Relaxed crystal structures

NbMnBe2 (R-3m), relaxed in r2SCAN:
{"group": "R-3m", "cell": {"a": 4.746, "c": 21.982}, "sites": [["Nb", "3a", 0, 0, 0], ["Nb", "6c", 0, 0, 0.1403], ["Mn", "3b", 0, 0, 0.5], ["Mn", "6c", 0, 0, 0.3338], ["Be", "18h", 0.5058, 0.4942, 0.086]]}

LiNbMnAl (F-43m), relaxed in r2SCAN:
{"group": "F-43m", "cell": {"a": 6.17}, "sites": [["Al", "4a", 0, 0, 0], ["Nb", "4b", 0.5, 0.5, 0.5], ["Mn", "4c", 0.25, 0.25, 0.25], ["Li", "4d", 0.75, 0.75, 0.75]]}

NbMnBe2 (R-3m), relaxed in PBEsol:
{"group": "R-3m", "cell": {"a": 4.609, "c": 21.826}, "sites": [["Nb", "3a", 0, 0, 0], ["Nb", "6c", 0, 0, 0.1414], ["Mn", "3b", 0, 0, 0.5], ["Mn", "6c", 0, 0, 0.3324], ["Be", "18h", 0.5017, 0.4983, 0.0841]]}

Nb2MnAl5 (P-4m2), relaxed in r2SCAN:
{"group": "P-4m2", "cell": {"a": 3.829, "c": 8.651}, "sites": [["Mn", "1a", 0, 0, 0], ["Al", "1b", 0.5, 0.5, 0], ["Al", "1c", 0.5, 0.5, 0.5], ["Al", "1d", 0, 0, 0.5], ["Nb", "2g", 0, 0.5, 0.252], ["Al", "2g", 0, 0.5, 0.7645]]}

Nb5Fe2Al13 (I4/m), relaxed in PBEsol:
{"group": "I4/m", "cell": {"a": 8.499, "c": 8.496}, "sites": [["Nb", "2a", 0, 0, 0], ["Nb", "8h", 0.3988, 0.7995, 0], ["Fe", "4d", 0, 0.5, 0.25], ["Al", "2b", 0, 0, 0.5], ["Al", "8h", 0.306, 0.0972, 0], ["Al", "16i", 0.2077, 0.9057, 0.2482]]}

MgNb3Mn3Be5 (P3m1), relaxed in r2SCAN:
{"group": "P3m1", "cell": {"a": 4.744, "c": 7.728}, "sites": [["Nb", "1b", "1/3", "2/3", 0.06], ["Nb", "1b", "1/3", "2/3", 0.4382], ["Nb", "1c", "2/3", "1/3", 0.5523], ["Mg", "1c", "2/3", "1/3", 0.9233], ["Be", "1a", 0, 0, 0.984], ["Be", "1a", 0, 0, 0.5092], ["Mn", "3d", 0.8338, 0.1662, 0.243], ["Be", "3d", 0.1721, 0.8279, 0.737]]}

Nb4Mn3Be5 (P-6m2), relaxed in r2SCAN:
{"group": "P-6m2", "cell": {"a": 4.74, "c": 7.684}, "sites": [["Nb", "2g", 0, 0, 0.1919], ["Nb", "2h", "1/3", "2/3", 0.3125], ["Mn", "3j", 0.503, 0.497, 0], ["Be", "2i", "2/3", "1/3", 0.269], ["Be", "3k", 0.8399, 0.1601, 0.5]]}

Mg3Nb4CrC8 (R-3m), relaxed in PBEsol:
{"group": "R-3m", "cell": {"a": 6.295, "c": 14.999}, "sites": [["Cr", "3a", 0, 0, 0], ["Mg", "9e", 0.5, 0, 0], ["Nb", "3b", 0, 0, 0.5], ["Nb", "9d", 0.5, 0, 0.5], ["C", "6c", 0, 0, 0.2431], ["C", "18h", 0.1594, 0.8406, 0.0839]]}

Nb4Mn3Be6 (R-3m), relaxed in r2SCAN:
{"group": "R-3m", "cell": {"a": 4.654, "c": 25.853}, "sites": [["Mn", "3a", 0, 0, 0], ["Be", "18h", 0.8349, 0.1651, 0.2579], ["Nb", "6c", 0, 0, 0.1671], ["Nb", "6c", 0, 0, 0.3498], ["Mn", "6c", 0, 0, 0.4514]]}

Nb4CrMn2Be6 (R-3m), relaxed in r2SCAN:
{"group": "R-3m", "cell": {"a": 4.66, "c": 26.027}, "sites": [["Cr", "3a", 0, 0, 0], ["Be", "18h", 0.8336, 0.1664, 0.2567], ["Nb", "6c", 0, 0, 0.1677], ["Nb", "6c", 0, 0, 0.3496], ["Mn", "6c", 0, 0, 0.4512]]}

Nb4Cr2FeBe6 (R-3m), relaxed in r2SCAN:
{"group": "R-3m", "cell": {"a": 4.635, "c": 25.576}, "sites": [["Fe", "3a", 0, 0, 0], ["Be", "18h", 0.8327, 0.1673, 0.2584], ["Nb", "6c", 0, 0, 0.1697], ["Nb", "6c", 0, 0, 0.3527], ["Cr", "6c", 0, 0, 0.4549]]}

Nb4Mn2FeBe6 (R-3m), relaxed in r2SCAN:
{"group": "R-3m", "cell": {"a": 4.628, "c": 25.827}, "sites": [["Fe", "3a", 0, 0, 0], ["Be", "18h", 0.8337, 0.1663, 0.2588], ["Nb", "6c", 0, 0, 0.1674], ["Nb", "6c", 0, 0, 0.35], ["Mn", "6c", 0, 0, 0.4514]]}

Nb2MnAl5 (P4/nmm), relaxed in r2SCAN:
{"group": "P4/nmm", "origin": 1, "cell": {"a": 3.814, "c": 17.381}, "sites": [["Mn", "2a", 0, 0, 0], ["Nb", "2c", 0, 0.5, 0.1289], ["Al", "2c", 0, 0.5, 0.8865], ["Al", "4f", 0, 0, 0.2507], ["Nb", "2c", 0, 0.5, 0.6238], ["Al", "2c", 0, 0.5, 0.3739], ["Al", "2b", 0, 0, 0.5]]}

Nb2MnAl5 (P4/nmm), no spin, relaxed in r2SCAN:
{"group": "P4/nmm", "origin": 1, "cell": {"a": 3.851, "c": 16.613}, "sites": [["Mn", "2a", 0, 0, 0], ["Nb", "2c", 0, 0.5, 0.1076], ["Al", "2c", 0, 0.5, 0.9004], ["Al", "4f", 0, 0, 0.2406], ["Nb", "2c", 0, 0.5, 0.6291], ["Al", "2c", 0, 0.5, 0.3693], ["Al", "2b", 0, 0, 0.5]]}

Nb2MnBe2Al (Cmcm), relaxed in r2SCAN:
{"group": "Cmcm", "cell": {"a": 4.845, "b": 8.504, "c": 7.901}, "sites": [["Mn", "4a", 0, 0, 0], ["Nb", "8f", 0, 0.3325, 0.0618], ["Al", "4c", 0, 0.8209, 0.25], ["Be", "8g", 0.2585, 0.0779, 0.25]]}

Nb2MnBe2Al (Cmcm), relaxed in PBEsol:
{"group": "Cmcm", "cell": {"a": 4.682, "b": 8.273, "c": 7.933}, "sites": [["Mn", "4a", 0, 0, 0], ["Nb", "8f", 0, 0.3356, 0.0543], ["Al", "4c", 0, 0.8298, 0.25], ["Be", "8g", 0.2448, 0.0814, 0.25]]}

Nb4Mn2Be5Si (Amm2), relaxed in r2SCAN:
{"group": "Amm2", "cell": {"a": 7.656, "b": 4.766, "c": 8.344}, "sites": [["Mn", "4c", 0.2567, 0, 0], ["Nb", "4c", 0.1903, 0, 0.329], ["Nb", "4c", 0.3126, 0, 0.6655], ["Si", "2a", 0, 0, 0.8215], ["Be", "4d", 0, 0.2599, 0.0791], ["Be", "2b", 0.5, 0, 0.1725], ["Be", "4e", 0.5, 0.2633, 0.9116]]}
